Relaxed surfaces of BaSnSeS (P21/c)

Miller indices refer to the conventional cell with roughly a = 6.2 Å, b = 12.6 Å, c = 6.4 Å, beta = 97.0°. A slab's termination, or an adsorbate's site, needn't be the most stable one. Unless it was free, the lattice is the bulk crystal's, which may come from another functional.

A (010) slab (4 Ba, 4 S, 4 Se and 4 Sn atoms), relaxed in r2SCAN+rVV10:
16
Lattice="6.1784 0 0 -0.6067 6.404 0 0 0 25.3435" pbc="T T F"
Ba 5.606 1.455 7.942
Se 4.906 4.635 7.907
Sn 2.234 4.567 8.22
S 2.512 0.783 8.467
S 2.241 3.986 10.756
Sn 2.586 1.405 10.993
Se 5.298 1.468 11.095
Ba 5.304 4.698 11.147
Ba 0.268 1.706 14.197
Se 0.274 4.936 14.249
Sn 2.985 4.999 14.351
S 3.331 2.417 14.587
S 3.06 5.621 16.876
Sn 3.337 1.837 17.124
Se 0.666 1.769 17.437
Ba -0.034 4.949 17.401

A (110) slab (8 Ba, 8 S, 8 Se and 8 Sn atoms), relaxed in r2SCAN+rVV10:
32
Lattice="6.4326 0 0 0.5827 13.958 0 0 0 26.0424" pbc="T T F"
Sn 5.507 11.845 7.908
S 1.668 11.952 8.072
Ba 2.388 3.573 8.741
Se 5.567 4.017 8.808
S 4.286 0.027 9.215
Sn 1.68 0.056 9.355
Se 2.255 6.587 10.036
Se 5.272 10.043 9.998
Ba 5.488 6.8 10.35
Ba 2.063 9.972 10.444
Sn 5.523 2.77 11.178
S 2.945 3.072 11.655
Se 2.107 12.919 11.785
Ba 5.327 12.652 11.998
Sn 2.259 5.406 12.475
S 6.167 4.902 12.683
S 0.848 9.056 13.359
Sn 4.756 8.552 13.568
Ba 1.689 1.306 14.045
Se 4.909 1.039 14.258
S 4.071 10.886 14.388
Sn 1.492 11.188 14.864
Ba 4.952 3.986 15.599
Ba 1.528 7.158 15.692
Se 1.744 3.915 16.045
Se 4.76 7.371 16.006
Sn 5.335 13.902 16.687
S 2.729 13.931 16.827
Se 1.448 9.941 17.234
Ba 4.627 10.385 17.301
S 5.347 2.006 17.971
Sn 1.508 2.113 18.134
